Relaxed structures from a DFT study of an adlayer of atomic Si on Pt(111)

They can include metastable forms and reference structures, such as a clean host or a free molecule. Learned potentials proposed many of the starting structures, and made any amorphous part.

A slab (Pt76Si7), relaxed in rev-vdW-DF2 with the first 38 atoms held:
83
Lattice="12.1874 0 0 -6.0937 10.5546 0 0 0 22.5" pbc="T T F"
Pt 0 0 6
Pt 4.811 0.555 6
Pt 9.622 1.111 6
Pt 2.245 1.667 6
Pt 7.056 2.222 6
Pt -0.321 2.777 6
Pt 4.49 3.333 6
Pt 9.301 3.889 6
Pt 1.924 4.444 6
Pt 6.735 5 6
Pt -0.641 5.555 6
Pt 4.169 6.111 6
Pt -3.207 6.666 6
Pt 1.604 7.222 6
Pt 6.414 7.777 6
Pt -0.962 8.333 6
Pt 3.849 8.888 6
Pt -3.528 9.444 6
Pt 1.283 9.999 6
Pt 3.207 0.37 8.283
Pt 8.018 0.926 8.283
Pt 0.641 1.481 8.283
Pt 5.452 2.037 8.283
Pt 10.263 2.592 8.283
Pt 2.886 3.148 8.283
Pt 7.697 3.703 8.283
Pt 0.321 4.259 8.283
Pt 5.132 4.814 8.283
Pt -2.245 5.37 8.283
Pt 2.566 5.925 8.283
Pt 7.377 6.481 8.283
Pt 0 7.036 8.283
Pt 4.811 7.592 8.283
Pt -2.566 8.147 8.283
Pt 2.245 8.703 8.283
Pt -5.132 9.258 8.283
Pt -0.321 9.814 8.283
Pt 4.49 10.369 8.283
Pt 5.452 9.068 10.541
Pt 2.887 10.177 10.547
Pt 1.603 0.182 10.572
Pt 6.412 0.734 10.569
Pt 11.23 1.292 10.592
Pt 3.843 1.848 10.553
Pt 8.656 2.401 10.556
Pt 1.271 2.956 10.577
Pt 6.09 3.52 10.566
Pt -1.284 4.061 10.568
Pt 3.526 4.627 10.569
Pt 8.329 5.178 10.587
Pt 0.96 5.728 10.568
Pt 5.775 6.287 10.582
Pt -1.611 6.843 10.552
Pt 3.201 7.402 10.573
Pt -4.174 7.954 10.572
Pt 0.636 8.506 10.556
Pt -1.929 9.623 10.551
Pt 4.808 0.584 12.91
Pt 9.615 1.133 12.907
Pt 2.258 1.674 12.927
Pt 7.077 2.179 12.906
Pt 4.433 3.307 12.911
Pt 9.262 3.866 12.903
Pt 1.921 4.437 12.934
Pt -0.644 5.593 12.911
Pt 4.164 6.115 12.934
Pt -3.189 6.667 12.926
Pt 1.582 7.234 12.941
Pt 6.379 7.795 12.93
Pt -0.942 8.293 12.91
Pt 3.883 8.865 12.91
Pt -3.553 9.434 12.926
Pt 1.237 9.968 12.904
Pt 6.084 10.506 12.93
Pt -0.313 2.769 13.032
Pt 6.714 5.002 13.033
Si 6.008 3.331 14.62
Si -1.398 4.215 14.624
Si 2.556 5.928 14.625
Si -1.899 9.619 14.58
Si 2.872 10.173 14.566
Si 0.734 1.328 14.654
Si 7.429 6.634 14.652

A slab (Pt76Si7), relaxed in rev-vdW-DF2 with the first 38 atoms held:
83
Lattice="12.1874 0 0 -6.0937 10.5546 0 0 0 22.5" pbc="T T F"
Pt 0 0 6
Pt 4.811 0.555 6
Pt 9.622 1.111 6
Pt 2.245 1.667 6
Pt 7.056 2.222 6
Pt -0.321 2.777 6
Pt 4.49 3.333 6
Pt 9.301 3.889 6
Pt 1.924 4.444 6
Pt 6.735 5 6
Pt -0.641 5.555 6
Pt 4.169 6.111 6
Pt -3.207 6.666 6
Pt 1.604 7.222 6
Pt 6.414 7.777 6
Pt -0.962 8.333 6
Pt 3.849 8.888 6
Pt -3.528 9.444 6
Pt 1.283 9.999 6
Pt 3.207 0.37 8.283
Pt 8.018 0.926 8.283
Pt 0.641 1.481 8.283
Pt 5.452 2.037 8.283
Pt 10.263 2.592 8.283
Pt 2.886 3.148 8.283
Pt 7.697 3.703 8.283
Pt 0.321 4.259 8.283
Pt 5.132 4.814 8.283
Pt -2.245 5.37 8.283
Pt 2.566 5.925 8.283
Pt 7.377 6.481 8.283
Pt 0 7.036 8.283
Pt 4.811 7.592 8.283
Pt -2.566 8.147 8.283
Pt 2.245 8.703 8.283
Pt -5.132 9.258 8.283
Pt -0.321 9.814 8.283
Pt 4.49 10.369 8.283
Pt 3.529 4.621 10.545
Pt 8.339 5.183 10.548
Pt 5.773 6.293 10.549
Pt 1.609 0.174 10.572
Pt 6.415 0.743 10.579
Pt 11.229 1.294 10.553
Pt 3.853 1.843 10.568
Pt 8.654 2.405 10.57
Pt 1.284 2.959 10.574
Pt 6.095 3.511 10.595
Pt -1.28 4.07 10.572
Pt 0.966 5.737 10.563
Pt -1.601 6.85 10.564
Pt 3.212 7.406 10.575
Pt -4.163 7.961 10.593
Pt 0.647 8.516 10.561
Pt 5.452 9.073 10.554
Pt -1.929 9.623 10.577
Pt 2.883 10.186 10.571
Pt 4.834 0.538 12.923
Pt 9.662 1.095 12.913
Pt 2.263 1.696 12.916
Pt -0.318 2.766 12.941
Pt 4.463 3.367 12.933
Pt 9.316 3.935 12.909
Pt 1.952 4.457 12.935
Pt 6.778 4.995 12.902
Pt -0.627 5.571 12.934
Pt 4.132 6.083 12.911
Pt -3.201 6.634 12.93
Pt 1.605 7.216 12.932
Pt 6.405 7.82 12.903
Pt -0.934 8.336 12.925
Pt 3.874 8.896 12.943
Pt 1.28 9.991 12.934
Pt 6.05 10.552 12.912
Pt 7.059 2.216 13.031
Pt -3.512 9.443 13.03
Si 1.49 0.322 14.631
Si 8.849 2.44 14.629
Si 0.342 4.271 14.623
Si 5.774 6.3 14.564
Si 2.255 8.697 14.624
Si 5.286 2.03 14.651
Si -2.454 8.007 14.654

A slab (Pt76Si7), relaxed in rev-vdW-DF2 with the first 38 atoms held:
83
Lattice="12.1874 0 0 -6.0937 10.5546 0 0 0 22.5" pbc="T T F"
Pt 0 0 6
Pt 4.811 0.555 6
Pt 9.622 1.111 6
Pt 2.245 1.667 6
Pt 7.056 2.222 6
Pt -0.321 2.777 6
Pt 4.49 3.333 6
Pt 9.301 3.889 6
Pt 1.924 4.444 6
Pt 6.735 5 6
Pt -0.641 5.555 6
Pt 4.169 6.111 6
Pt -3.207 6.666 6
Pt 1.604 7.222 6
Pt 6.414 7.777 6
Pt -0.962 8.333 6
Pt 3.849 8.888 6
Pt -3.528 9.444 6
Pt 1.283 9.999 6
Pt 3.207 0.37 8.283
Pt 8.018 0.926 8.283
Pt 0.641 1.481 8.283
Pt 5.452 2.037 8.283
Pt 10.263 2.592 8.283
Pt 2.886 3.148 8.283
Pt 7.697 3.703 8.283
Pt 0.321 4.259 8.283
Pt 5.132 4.814 8.283
Pt -2.245 5.37 8.283
Pt 2.566 5.925 8.283
Pt 7.377 6.481 8.283
Pt 0 7.036 8.283
Pt 4.811 7.592 8.283
Pt -2.566 8.147 8.283
Pt 2.245 8.703 8.283
Pt -5.132 9.258 8.283
Pt -0.321 9.814 8.283
Pt 4.49 10.369 8.283
Pt 3.519 4.614 10.547
Pt 3.203 7.407 10.547
Pt 5.458 9.065 10.541
Pt 1.605 0.176 10.574
Pt 6.412 0.739 10.569
Pt 11.23 1.288 10.595
Pt 3.841 1.843 10.556
Pt 8.659 2.399 10.56
Pt 1.266 2.951 10.587
Pt 6.094 3.519 10.566
Pt -1.279 4.061 10.587
Pt 8.339 5.177 10.587
Pt 0.954 5.726 10.568
Pt 5.787 6.285 10.574
Pt -1.597 6.828 10.575
Pt -4.161 7.949 10.577
Pt 0.632 8.513 10.564
Pt -1.928 9.619 10.553
Pt 2.888 10.181 10.552
Pt 4.153 6.102 12.82
Pt 4.815 0.587 12.912
Pt 9.615 1.122 12.92
Pt 2.269 1.66 12.936
Pt 7.071 2.187 12.915
Pt 4.434 3.324 12.909
Pt 9.254 3.861 12.894
Pt 1.965 4.425 12.918
Pt -3.183 6.659 12.939
Pt 1.64 7.269 12.893
Pt 6.383 7.789 12.935
Pt -0.942 8.294 12.912
Pt 3.895 8.839 12.912
Pt -3.549 9.428 12.932
Pt 1.242 9.986 12.914
Pt 6.087 10.499 12.932
Pt -0.314 2.747 13.033
Pt 6.712 5.004 13.034
Pt -0.64 5.571 13.017
Si 5.997 3.344 14.628
Si 1.192 5.801 14.627
Si -1.894 9.623 14.581
Si 2.887 10.145 14.571
Si 0.746 1.311 14.662
Si -1.475 4.055 14.682
Si 7.426 6.629 14.657

A slab (Pt76Si12), relaxed in rev-vdW-DF2 with the first 38 atoms held:
88
Lattice="12.1874 0 0 -6.0937 10.5546 0 0 0 22.5" pbc="T T F"
Pt 0 0 6
Pt 4.811 0.555 6
Pt 9.622 1.111 6
Pt 2.245 1.667 6
Pt 7.056 2.222 6
Pt -0.321 2.777 6
Pt 4.49 3.333 6
Pt 9.301 3.889 6
Pt 1.924 4.444 6
Pt 6.735 5 6
Pt -0.641 5.555 6
Pt 4.169 6.111 6
Pt -3.207 6.666 6
Pt 1.604 7.222 6
Pt 6.414 7.777 6
Pt -0.962 8.333 6
Pt 3.849 8.888 6
Pt -3.528 9.444 6
Pt 1.283 9.999 6
Pt 3.207 0.37 8.283
Pt 8.018 0.926 8.283
Pt 0.641 1.481 8.283
Pt 5.452 2.037 8.283
Pt 10.263 2.592 8.283
Pt 2.886 3.148 8.283
Pt 7.697 3.703 8.283
Pt 0.321 4.259 8.283
Pt 5.132 4.814 8.283
Pt -2.245 5.37 8.283
Pt 2.566 5.925 8.283
Pt 7.377 6.481 8.283
Pt 0 7.036 8.283
Pt 4.811 7.592 8.283
Pt -2.566 8.147 8.283
Pt 2.245 8.703 8.283
Pt -5.132 9.258 8.283
Pt -0.321 9.814 8.283
Pt 4.49 10.369 8.283
Pt 1.274 2.949 10.523
Pt 3.547 4.657 10.53
Pt 8.329 5.16 10.535
Pt -4.155 7.969 10.549
Pt 1.594 0.151 10.606
Pt 6.387 0.719 10.58
Pt 11.246 1.254 10.607
Pt 3.895 1.823 10.562
Pt 8.665 2.4 10.556
Pt 6.118 3.552 10.575
Pt -1.278 4.046 10.563
Pt 0.967 5.76 10.575
Pt 5.812 6.296 10.593
Pt -1.601 6.866 10.593
Pt 3.203 7.427 10.588
Pt 5.464 9.089 10.57
Pt -1.893 9.633 10.633
Pt 2.886 10.181 10.554
Pt 0.611 8.494 10.657
Pt 2.319 1.715 12.748
Pt 7.008 2.167 12.815
Pt 4.507 3.383 12.802
Pt -3.361 6.538 12.808
Pt 9.603 1.151 12.924
Pt -0.25 2.662 12.906
Pt 9.238 3.83 12.887
Pt 1.971 4.394 12.864
Pt -0.688 5.551 12.865
Pt 4.229 6.102 12.851
Pt 6.471 7.879 12.865
Pt 4.021 9.02 12.905
Pt -3.372 9.463 12.909
Pt 1.255 10.012 12.872
Pt 1.62 7.2 13.093
Pt -0.924 8.291 13.319
Pt 0.282 0.056 14.125
Pt 4.808 0.623 14.167
Pt 6.761 4.72 14.155
Si 2.525 0.547 14.717
Si 5.697 2.71 14.697
Si -1.252 4.016 14.709
Si 0.958 5.449 14.669
Si 3.351 7.575 14.7
Si -2.817 7.817 14.728
Si 2.838 10.171 14.726
Si 5.61 6.61 14.801
Si 10.877 1.558 14.939
Si 8.884 5.303 14.915
Si 0.212 9.55 14.986
Si 7.025 8.588 15.113

A slab (Pt76Si12), relaxed in rev-vdW-DF2 with the first 38 atoms held:
88
Lattice="12.1874 0 0 -6.0937 10.5546 0 0 0 22.5" pbc="T T F"
Pt 0 0 6
Pt 4.811 0.555 6
Pt 9.622 1.111 6
Pt 2.245 1.667 6
Pt 7.056 2.222 6
Pt -0.321 2.777 6
Pt 4.49 3.333 6
Pt 9.301 3.889 6
Pt 1.924 4.444 6
Pt 6.735 5 6
Pt -0.641 5.555 6
Pt 4.169 6.111 6
Pt -3.207 6.666 6
Pt 1.604 7.222 6
Pt 6.414 7.777 6
Pt -0.962 8.333 6
Pt 3.849 8.888 6
Pt -3.528 9.444 6
Pt 1.283 9.999 6
Pt 3.207 0.37 8.283
Pt 8.018 0.926 8.283
Pt 0.641 1.481 8.283
Pt 5.452 2.037 8.283
Pt 10.263 2.592 8.283
Pt 2.886 3.148 8.283
Pt 7.697 3.703 8.283
Pt 0.321 4.259 8.283
Pt 5.132 4.814 8.283
Pt -2.245 5.37 8.283
Pt 2.566 5.925 8.283
Pt 7.377 6.481 8.283
Pt 0 7.036 8.283
Pt 4.811 7.592 8.283
Pt -2.566 8.147 8.283
Pt 2.245 8.703 8.283
Pt -5.132 9.258 8.283
Pt -0.321 9.814 8.283
Pt 4.49 10.369 8.283
Pt 1.606 0.178 10.585
Pt 6.409 0.736 10.582
Pt 11.224 1.299 10.615
Pt 3.857 1.849 10.587
Pt 8.669 2.396 10.568
Pt 1.278 2.953 10.576
Pt 6.088 3.514 10.565
Pt -1.271 4.062 10.568
Pt 3.533 4.626 10.58
Pt 8.337 5.182 10.55
Pt 0.963 5.741 10.556
Pt 5.772 6.294 10.564
Pt -1.597 6.864 10.564
Pt 3.22 7.402 10.585
Pt -4.155 7.974 10.568
Pt 0.637 8.52 10.583
Pt 5.454 9.079 10.574
Pt -1.923 9.631 10.621
Pt 2.891 10.189 10.584
Pt 2.256 1.695 12.915
Pt 7.035 2.177 12.897
Pt 9.277 3.914 12.89
Pt 1.894 4.449 12.903
Pt 6.755 4.988 12.923
Pt -0.593 5.564 12.896
Pt -3.222 6.622 12.893
Pt 1.603 7.189 12.924
Pt 6.402 7.796 12.891
Pt 1.32 9.995 12.942
Pt 4.824 0.559 13.037
Pt 9.617 1.11 13.028
Pt 4.475 3.305 12.994
Pt 4.166 6.117 12.994
Pt -0.955 8.316 13.024
Pt 3.868 8.85 12.975
Pt -3.534 9.435 13.039
Pt -6.074 10.533 12.969
Pt -0.312 2.792 13.056
Si 6.155 3.508 14.75
Si 3.348 4.619 14.714
Si 5.859 6.298 14.749
Si 2.214 8.549 14.727
Si 3.153 0.412 14.784
Si 0.683 1.459 14.778
Si 8.635 2.495 14.75
Si -1.367 4.15 14.756
Si -1.655 6.773 14.754
Si -4.163 7.852 14.758
Si -0.239 9.782 14.784
Si 4.495 10.348 14.777

A slab (Pt76Si12), relaxed in rev-vdW-DF2 with the first 38 atoms held:
88
Lattice="12.1874 0 0 -6.0937 10.5546 0 0 0 22.5" pbc="T T F"
Pt 0 0 6
Pt 4.811 0.555 6
Pt 9.622 1.111 6
Pt 2.245 1.667 6
Pt 7.056 2.222 6
Pt -0.321 2.777 6
Pt 4.49 3.333 6
Pt 9.301 3.889 6
Pt 1.924 4.444 6
Pt 6.735 5 6
Pt -0.641 5.555 6
Pt 4.169 6.111 6
Pt -3.207 6.666 6
Pt 1.604 7.222 6
Pt 6.414 7.777 6
Pt -0.962 8.333 6
Pt 3.849 8.888 6
Pt -3.528 9.444 6
Pt 1.283 9.999 6
Pt 3.207 0.37 8.283
Pt 8.018 0.926 8.283
Pt 0.641 1.481 8.283
Pt 5.452 2.037 8.283
Pt 10.263 2.592 8.283
Pt 2.886 3.148 8.283
Pt 7.697 3.703 8.283
Pt 0.321 4.259 8.283
Pt 5.132 4.814 8.283
Pt -2.245 5.37 8.283
Pt 2.566 5.925 8.283
Pt 7.377 6.481 8.283
Pt 0 7.036 8.283
Pt 4.811 7.592 8.283
Pt -2.566 8.147 8.283
Pt 2.245 8.703 8.283
Pt -5.132 9.258 8.283
Pt -0.321 9.814 8.283
Pt 4.49 10.369 8.283
Pt -1.594 6.856 10.544
Pt -4.164 7.972 10.55
Pt 1.588 0.169 10.604
Pt 6.403 0.749 10.574
Pt 11.25 1.279 10.618
Pt 3.855 1.849 10.58
Pt 8.669 2.416 10.584
Pt 1.283 2.958 10.572
Pt 6.083 3.525 10.597
Pt -1.27 4.051 10.576
Pt 3.519 4.635 10.59
Pt 8.342 5.175 10.576
Pt 0.978 5.738 10.573
Pt 5.78 6.291 10.56
Pt 3.227 7.409 10.573
Pt 0.642 8.519 10.564
Pt 5.452 9.112 10.582
Pt -1.925 9.65 10.599
Pt 2.893 10.197 10.557
Pt 2.182 1.62 12.849
Pt 6.411 7.885 12.828
Pt 9.642 1.117 12.912
Pt 7.063 2.206 12.934
Pt -0.616 5.615 12.879
Pt 4.201 6.183 12.946
Pt -3.244 6.657 12.88
Pt 1.633 7.224 12.925
Pt -0.927 8.323 12.923
Pt 3.888 8.927 12.916
Pt 1.303 10.054 12.887
Pt -0.34 2.693 12.962
Pt 4.514 3.367 12.95
Pt 9.357 3.857 12.979
Pt 1.927 4.475 13.018
Pt 6.765 5 13.012
Pt -3.525 9.473 12.964
Pt 4.811 0.588 13.078
Pt -6.079 10.551 14.119
Si 3.688 1.931 14.72
Si 7.705 3.566 14.714
Si 0.214 4.261 14.727
Si 5.895 6.434 14.704
Si 2.134 8.668 14.723
Si 3.569 4.712 14.755
Si -2.153 5.415 14.755
Si -2.5 8.03 14.77
Si -0.278 9.741 14.763
Si -4.898 8.709 14.92
Si 3.903 10.425 14.86
Si 1.024 1.917 14.953

A slab (Pt76Si12), relaxed in rev-vdW-DF2 with the first 38 atoms held:
88
Lattice="12.1874 0 0 -6.0937 10.5546 0 0 0 22.5" pbc="T T F"
Pt 0 0 6
Pt 4.811 0.555 6
Pt 9.622 1.111 6
Pt 2.245 1.667 6
Pt 7.056 2.222 6
Pt -0.321 2.777 6
Pt 4.49 3.333 6
Pt 9.301 3.889 6
Pt 1.924 4.444 6
Pt 6.735 5 6
Pt -0.641 5.555 6
Pt 4.169 6.111 6
Pt -3.207 6.666 6
Pt 1.604 7.222 6
Pt 6.414 7.777 6
Pt -0.962 8.333 6
Pt 3.849 8.888 6
Pt -3.528 9.444 6
Pt 1.283 9.999 6
Pt 3.207 0.37 8.283
Pt 8.018 0.926 8.283
Pt 0.641 1.481 8.283
Pt 5.452 2.037 8.283
Pt 10.263 2.592 8.283
Pt 2.886 3.148 8.283
Pt 7.697 3.703 8.283
Pt 0.321 4.259 8.283
Pt 5.132 4.814 8.283
Pt -2.245 5.37 8.283
Pt 2.566 5.925 8.283
Pt 7.377 6.481 8.283
Pt 0 7.036 8.283
Pt 4.811 7.592 8.283
Pt -2.566 8.147 8.283
Pt 2.245 8.703 8.283
Pt -5.132 9.258 8.283
Pt -0.321 9.814 8.283
Pt 4.49 10.369 8.283
Pt 1.593 0.182 10.584
Pt 6.41 0.734 10.583
Pt 11.224 1.282 10.605
Pt 3.856 1.843 10.58
Pt 8.668 2.399 10.564
Pt 1.286 2.953 10.566
Pt 6.091 3.514 10.562
Pt -1.275 4.069 10.552
Pt 3.535 4.625 10.598
Pt 8.341 5.185 10.558
Pt 0.967 5.743 10.578
Pt 5.766 6.293 10.572
Pt -1.603 6.866 10.569
Pt 3.213 7.395 10.583
Pt -4.17 7.97 10.559
Pt 0.633 8.516 10.583
Pt 5.448 9.073 10.591
Pt -1.924 9.633 10.604
Pt 2.889 10.185 10.575
Pt 2.216 1.705 12.924
Pt 7.036 2.193 12.904
Pt -0.303 2.761 12.931
Pt 9.299 3.914 12.908
Pt 1.903 4.417 12.95
Pt 6.775 4.995 12.914
Pt -0.614 5.547 12.906
Pt -3.227 6.634 12.911
Pt 6.4 7.808 12.915
Pt 3.852 8.842 12.94
Pt 1.299 10.009 12.926
Pt 4.81 0.555 13.04
Pt 9.602 1.112 13.003
Pt 4.475 3.359 12.964
Pt 4.176 6.101 13.038
Pt 1.579 7.2 12.969
Pt -0.959 8.308 13.029
Pt -3.493 9.442 12.951
Pt 12.178 0.008 13.059
Si 8.641 2.49 14.747
Si -1.218 4.006 14.701
Si 2.503 5.8 14.736
Si 1.661 0.191 14.775
Si 3.796 1.886 14.77
Si 6.152 3.535 14.759
Si 5.865 6.283 14.759
Si -1.658 6.764 14.759
Si -4.17 7.924 14.757
Si 2.236 8.703 14.765
Si -0.273 9.792 14.779
Si 4.419 10.343 14.777

A slab (Pt76Si15), relaxed in rev-vdW-DF2 with the first 38 atoms held:
91
Lattice="12.1874 0 0 -6.0937 10.5546 0 0 0 22.5" pbc="T T F"
Pt 0 0 6
Pt 4.811 0.555 6
Pt 9.622 1.111 6
Pt 2.245 1.667 6
Pt 7.056 2.222 6
Pt -0.321 2.777 6
Pt 4.49 3.333 6
Pt 9.301 3.889 6
Pt 1.924 4.444 6
Pt 6.735 5 6
Pt -0.641 5.555 6
Pt 4.169 6.111 6
Pt -3.207 6.666 6
Pt 1.604 7.222 6
Pt 6.414 7.777 6
Pt -0.962 8.333 6
Pt 3.849 8.888 6
Pt -3.528 9.444 6
Pt 1.283 9.999 6
Pt 3.207 0.37 8.283
Pt 8.018 0.926 8.283
Pt 0.641 1.481 8.283
Pt 5.452 2.037 8.283
Pt 10.263 2.592 8.283
Pt 2.886 3.148 8.283
Pt 7.697 3.703 8.283
Pt 0.321 4.259 8.283
Pt 5.132 4.814 8.283
Pt -2.245 5.37 8.283
Pt 2.566 5.925 8.283
Pt 7.377 6.481 8.283
Pt 0 7.036 8.283
Pt 4.811 7.592 8.283
Pt -2.566 8.147 8.283
Pt 2.245 8.703 8.283
Pt -5.132 9.258 8.283
Pt -0.321 9.814 8.283
Pt 4.49 10.369 8.283
Pt 8.658 2.424 10.518
Pt 3.511 4.608 10.531
Pt 3.192 7.398 10.534
Pt 2.873 10.19 10.54
Pt 1.599 0.153 10.59
Pt 6.374 0.712 10.59
Pt 11.247 1.287 10.603
Pt 3.858 1.801 10.582
Pt 1.256 2.95 10.565
Pt 6.088 3.525 10.553
Pt -1.257 4.081 10.617
Pt 8.342 5.213 10.578
Pt 0.92 5.738 10.611
Pt 5.784 6.304 10.582
Pt -1.601 6.813 10.623
Pt -4.147 7.958 10.61
Pt 0.63 8.491 10.559
Pt 5.469 9.072 10.572
Pt -1.911 9.619 10.588
Pt 9.53 1.157 12.834
Pt 2.267 1.665 12.844
Pt 7.043 2.185 12.84
Pt 9.278 3.888 12.819
Pt 4.09 6.057 12.838
Pt 3.87 8.838 12.837
Pt 4.439 3.28 12.852
Pt 1.895 4.423 12.852
Pt 1.559 7.175 12.948
Pt -0.928 8.302 12.867
Pt -3.356 9.492 12.914
Pt 1.257 10.02 12.887
Pt -0.371 2.788 13.048
Pt 6.66 4.952 12.998
Pt -3.151 6.674 13.026
Pt 6.423 7.783 13.006
Pt 6.076 10.551 13.097
Pt 4.989 0.71 14.087
Pt -0.495 5.54 14.123
Si 5.805 2.853 14.736
Si 5.592 6.372 14.721
Si 4.131 10.445 14.66
Si 8.194 5.031 14.781
Si -4.903 9.304 14.77
Si 2.841 0.521 14.916
Si 1.401 2.506 14.921
Si 3.053 6.594 14.939
Si 2.35 8.865 14.866
Si -0.014 9.411 14.922
Si -1.889 3.876 14.965
Si -1.378 7.444 15.067
Si 1.468 4.86 15.176
Si -0.823 1.835 15.352
Si -3.722 7.321 15.368

A slab (Pt76Si15), relaxed in rev-vdW-DF2 with the first 38 atoms held:
91
Lattice="12.1874 0 0 -6.0937 10.5546 0 0 0 22.5" pbc="T T F"
Pt 0 0 6
Pt 4.811 0.555 6
Pt 9.622 1.111 6
Pt 2.245 1.667 6
Pt 7.056 2.222 6
Pt -0.321 2.777 6
Pt 4.49 3.333 6
Pt 9.301 3.889 6
Pt 1.924 4.444 6
Pt 6.735 5 6
Pt -0.641 5.555 6
Pt 4.169 6.111 6
Pt -3.207 6.666 6
Pt 1.604 7.222 6
Pt 6.414 7.777 6
Pt -0.962 8.333 6
Pt 3.849 8.888 6
Pt -3.528 9.444 6
Pt 1.283 9.999 6
Pt 3.207 0.37 8.283
Pt 8.018 0.926 8.283
Pt 0.641 1.481 8.283
Pt 5.452 2.037 8.283
Pt 10.263 2.592 8.283
Pt 2.886 3.148 8.283
Pt 7.697 3.703 8.283
Pt 0.321 4.259 8.283
Pt 5.132 4.814 8.283
Pt -2.245 5.37 8.283
Pt 2.566 5.925 8.283
Pt 7.377 6.481 8.283
Pt 0 7.036 8.283
Pt 4.811 7.592 8.283
Pt -2.566 8.147 8.283
Pt 2.245 8.703 8.283
Pt -5.132 9.258 8.283
Pt -0.321 9.814 8.283
Pt 4.49 10.369 8.283
Pt 5.783 6.296 10.547
Pt 5.458 9.074 10.54
Pt 2.881 10.198 10.545
Pt 1.608 0.142 10.621
Pt 6.398 0.749 10.558
Pt 11.233 1.29 10.576
Pt 3.843 1.826 10.563
Pt 8.669 2.431 10.594
Pt 1.283 2.944 10.562
Pt 6.096 3.53 10.556
Pt -1.284 4.075 10.601
Pt 3.523 4.615 10.605
Pt 8.377 5.188 10.595
Pt 0.963 5.724 10.614
Pt -1.583 6.834 10.581
Pt 3.211 7.382 10.577
Pt -4.134 7.973 10.579
Pt 0.647 8.498 10.555
Pt -1.95 9.612 10.592
Pt 6.509 7.838 12.823
Pt 4.717 0.422 12.91
Pt 9.592 1.15 12.937
Pt 2.248 1.606 12.877
Pt 7.047 2.236 12.919
Pt -0.351 2.758 12.9
Pt 4.506 3.318 12.94
Pt 6.764 5.007 12.854
Pt -3.193 6.822 12.931
Pt -0.89 8.281 12.878
Pt 3.89 8.848 12.855
Pt 1.31 10.061 12.855
Pt 0.008 0.022 12.969
Pt 2.014 4.42 12.973
Pt 4.202 6.077 12.97
Pt 1.672 7.214 13.006
Pt 9.264 3.906 13.146
Pt -0.619 5.553 13.061
Pt -3.715 9.667 14.263
Si 1.258 2.989 14.722
Si 5.777 6.448 14.663
Si 2.228 8.81 14.714
Si -0.231 9.775 14.726
Si 5.086 1.916 14.758
Si 1.087 5.735 14.786
Si 4.392 10.193 14.794
Si -2.168 8.056 14.889
Si -2.308 5.679 14.987
Si 6.406 8.898 14.98
Si -1.107 3.605 15.069
Si 7.631 4.894 15.092
Si 2.819 1.204 15.232
Si 9.55 1.785 15.244
Si 7.309 2.569 15.274

A slab (Pt76Si15), relaxed in rev-vdW-DF2 with the first 38 atoms held:
91
Lattice="12.1874 0 0 -6.0937 10.5546 0 0 0 22.5" pbc="T T F"
Pt 0 0 6
Pt 4.811 0.555 6
Pt 9.622 1.111 6
Pt 2.245 1.667 6
Pt 7.056 2.222 6
Pt -0.321 2.777 6
Pt 4.49 3.333 6
Pt 9.301 3.889 6
Pt 1.924 4.444 6
Pt 6.735 5 6
Pt -0.641 5.555 6
Pt 4.169 6.111 6
Pt -3.207 6.666 6
Pt 1.604 7.222 6
Pt 6.414 7.777 6
Pt -0.962 8.333 6
Pt 3.849 8.888 6
Pt -3.528 9.444 6
Pt 1.283 9.999 6
Pt 3.207 0.37 8.283
Pt 8.018 0.926 8.283
Pt 0.641 1.481 8.283
Pt 5.452 2.037 8.283
Pt 10.263 2.592 8.283
Pt 2.886 3.148 8.283
Pt 7.697 3.703 8.283
Pt 0.321 4.259 8.283
Pt 5.132 4.814 8.283
Pt -2.245 5.37 8.283
Pt 2.566 5.925 8.283
Pt 7.377 6.481 8.283
Pt 0 7.036 8.283
Pt 4.811 7.592 8.283
Pt -2.566 8.147 8.283
Pt 2.245 8.703 8.283
Pt -5.132 9.258 8.283
Pt -0.321 9.814 8.283
Pt 4.49 10.369 8.283
Pt 3.557 4.629 10.537
Pt 1.617 0.187 10.554
Pt 6.397 0.706 10.579
Pt 11.226 1.319 10.558
Pt 3.886 1.834 10.595
Pt 8.662 2.427 10.557
Pt 1.269 2.949 10.566
Pt 6.12 3.542 10.572
Pt 8.328 5.185 10.598
Pt 0.935 5.725 10.581
Pt 5.808 6.278 10.622
Pt -1.59 6.84 10.601
Pt 3.228 7.398 10.553
Pt -4.171 7.945 10.572
Pt 0.64 8.522 10.552
Pt 5.457 9.058 10.57
Pt -1.929 9.653 10.585
Pt 2.887 10.183 10.564
Pt -1.291 4.092 10.653
Pt 6.963 2.129 12.792
Pt 4.546 3.306 12.84
Pt 2.033 4.404 12.812
Pt 1.594 7.236 12.837
Pt 0.047 0.052 12.851
Pt 9.611 1.108 12.893
Pt 2.372 1.619 12.902
Pt 4.181 6.063 12.914
Pt -3.233 6.711 12.883
Pt -0.951 8.512 12.859
Pt 3.92 8.861 12.922
Pt -3.501 9.433 12.92
Pt -0.38 2.789 13.024
Pt 9.087 3.934 12.955
Pt 6.447 7.657 12.997
Pt 1.334 9.996 13.003
Pt -0.599 5.622 13.255
Pt 4.862 0.622 14.18
Pt 6.461 4.874 14.243
Si 8.458 2.231 14.685
Si 1.475 2.893 14.675
Si -1.693 7.226 14.742
Si 5.787 2.685 14.829
Si 1.238 5.401 14.848
Si 2.983 7.057 14.847
Si 6.836 9.262 14.756
Si 4.601 10.495 14.79
Si 2.676 0.307 14.905
Si -1.621 4.155 14.862
Si 8.584 5.487 14.931
Si 5.404 6.797 14.979
Si -0.072 9.331 14.979
Si 2.482 9.355 15.046
Si -0.629 2.119 15.471
